Relaxed structures: Fm-3m TiN(100) on I4/mmm Ba4As2O(001)

13 cells of TiN(100) on 4 of Ba4As2O(001), with [05-1] along [010]; the film is strained by −4.8% and −4.8% in the plane and +1.8% along its normal. The learned potential PET-MAD placed the film on the substrate, for up to three pairs of terminations. DFT then relaxed up to 6 Å on each side of the interface, with the rest of the substrate held and the rest of the film rigid, and the same atoms of each slab alone.

The strained slab of Fm-3m TiN(100) alone (78 N and 78 Ti atoms), relaxed in r2SCAN+rVV10:
156
Lattice="10.2722 0 0 0 10.2722 0 0 0 24" pbc="T T F"
N 1.415 0.731 6.534
N 5.366 1.521 6.534
N 9.316 2.311 6.534
N 2.995 3.101 6.534
N 6.946 3.891 6.534
N 0.625 4.681 6.534
N 4.575 5.471 6.534
N 8.526 6.262 6.534
N 2.205 7.052 6.534
N 6.156 7.842 6.534
N 10.107 8.632 6.534
N 3.785 9.422 6.534
N 7.736 10.212 6.535
Ti 9.712 0.335 6.761
Ti 3.39 1.126 6.761
Ti 7.341 1.916 6.761
Ti 1.02 2.706 6.761
Ti 4.971 3.496 6.761
Ti 8.921 4.286 6.761
Ti 2.6 5.076 6.761
Ti 6.551 5.867 6.761
Ti 0.23 6.657 6.761
Ti 4.18 7.447 6.761
Ti 8.131 8.237 6.761
Ti 1.81 9.027 6.761
Ti 5.761 9.817 6.761
N 9.712 0.335 8.755
Ti 1.415 0.731 8.823
N 3.39 1.126 8.755
Ti 5.366 1.521 8.823
N 7.341 1.916 8.755
Ti 9.316 2.311 8.823
N 1.02 2.706 8.755
Ti 2.995 3.101 8.823
N 4.971 3.496 8.755
Ti 6.946 3.891 8.823
N 8.921 4.286 8.755
Ti 0.625 4.681 8.823
N 2.6 5.076 8.755
Ti 4.576 5.471 8.823
N 6.551 5.867 8.755
Ti 8.526 6.262 8.823
N 0.23 6.657 8.755
Ti 2.205 7.052 8.823
N 4.181 7.447 8.755
Ti 6.156 7.842 8.823
N 8.131 8.237 8.755
Ti 10.107 8.632 8.823
N 1.81 9.027 8.755
Ti 3.785 9.422 8.823
N 5.761 9.817 8.755
Ti 7.736 10.212 8.823
Ti 9.712 0.335 10.859
Ti 3.39 1.125 10.859
Ti 7.341 1.916 10.859
Ti 1.02 2.706 10.859
Ti 4.971 3.496 10.859
Ti 8.921 4.286 10.859
Ti 2.6 5.076 10.859
Ti 6.551 5.866 10.859
Ti 0.23 6.657 10.859
Ti 4.18 7.447 10.859
Ti 8.131 8.237 10.859
Ti 1.81 9.027 10.859
Ti 5.761 9.817 10.859
N 1.415 0.73 10.965
N 5.366 1.521 10.966
N 9.316 2.311 10.966
N 2.995 3.101 10.966
N 6.946 3.891 10.966
N 0.625 4.681 10.966
N 4.576 5.471 10.966
N 8.526 6.262 10.966
N 2.205 7.052 10.966
N 6.156 7.842 10.966
N 10.107 8.632 10.966
N 3.785 9.422 10.966
N 7.736 10.212 10.966
N 9.712 0.335 13.064
Ti 1.415 0.731 13.09
N 3.391 1.125 13.064
Ti 5.366 1.521 13.09
N 7.342 1.915 13.064
Ti 9.317 2.311 13.09
N 1.02 2.705 13.064
Ti 2.995 3.101 13.09
N 4.971 3.495 13.064
Ti 6.946 3.892 13.09
N 8.922 4.285 13.064
Ti 0.625 4.682 13.09
N 2.601 5.076 13.064
Ti 4.576 5.472 13.09
N 6.551 5.866 13.064
Ti 8.526 6.262 13.09
N 0.23 6.656 13.064
Ti 2.205 7.052 13.09
N 4.181 7.446 13.064
Ti 6.156 7.842 13.09
N 8.132 8.236 13.064
Ti 10.107 8.633 13.09
N 1.81 9.026 13.064
Ti 3.785 9.423 13.09
N 5.761 9.817 13.064
Ti 7.736 10.213 13.09
Ti 9.709 0.334 15.208
N 1.414 0.729 15.224
Ti 3.388 1.124 15.208
N 5.364 1.519 15.224
Ti 7.339 1.914 15.208
N 9.315 2.309 15.224
Ti 1.017 2.704 15.208
N 2.994 3.099 15.224
Ti 4.968 3.494 15.208
N 6.945 3.889 15.224
Ti 8.919 4.285 15.208
N 0.624 4.679 15.224
Ti 2.598 5.075 15.208
N 4.574 5.469 15.224
Ti 6.548 5.865 15.208
N 8.525 6.26 15.224
Ti 0.227 6.655 15.208
N 2.204 7.05 15.224
Ti 4.178 7.445 15.208
N 6.155 7.84 15.224
Ti 8.129 8.235 15.208
N 10.105 8.63 15.224
Ti 1.808 9.025 15.208
N 3.784 9.42 15.224
Ti 5.758 9.816 15.208
N 7.735 10.21 15.224
Ti 1.414 0.73 17.251
Ti 5.365 1.52 17.251
Ti 9.316 2.31 17.251
Ti 2.994 3.1 17.251
Ti 6.945 3.89 17.251
Ti 0.624 4.68 17.251
Ti 4.574 5.471 17.251
Ti 8.525 6.261 17.251
Ti 2.204 7.051 17.251
Ti 6.155 7.841 17.251
Ti 10.106 8.631 17.251
Ti 3.784 9.421 17.251
Ti 7.735 10.211 17.251
N 9.711 0.336 17.491
N 3.389 1.126 17.491
N 7.34 1.916 17.491
N 1.019 2.706 17.491
N 4.97 3.496 17.491
N 8.921 4.286 17.491
N 2.599 5.077 17.491
N 6.55 5.867 17.491
N 0.229 6.657 17.491
N 4.179 7.447 17.491
N 8.13 8.237 17.491
N 1.809 9.027 17.491
N 5.76 9.818 17.491
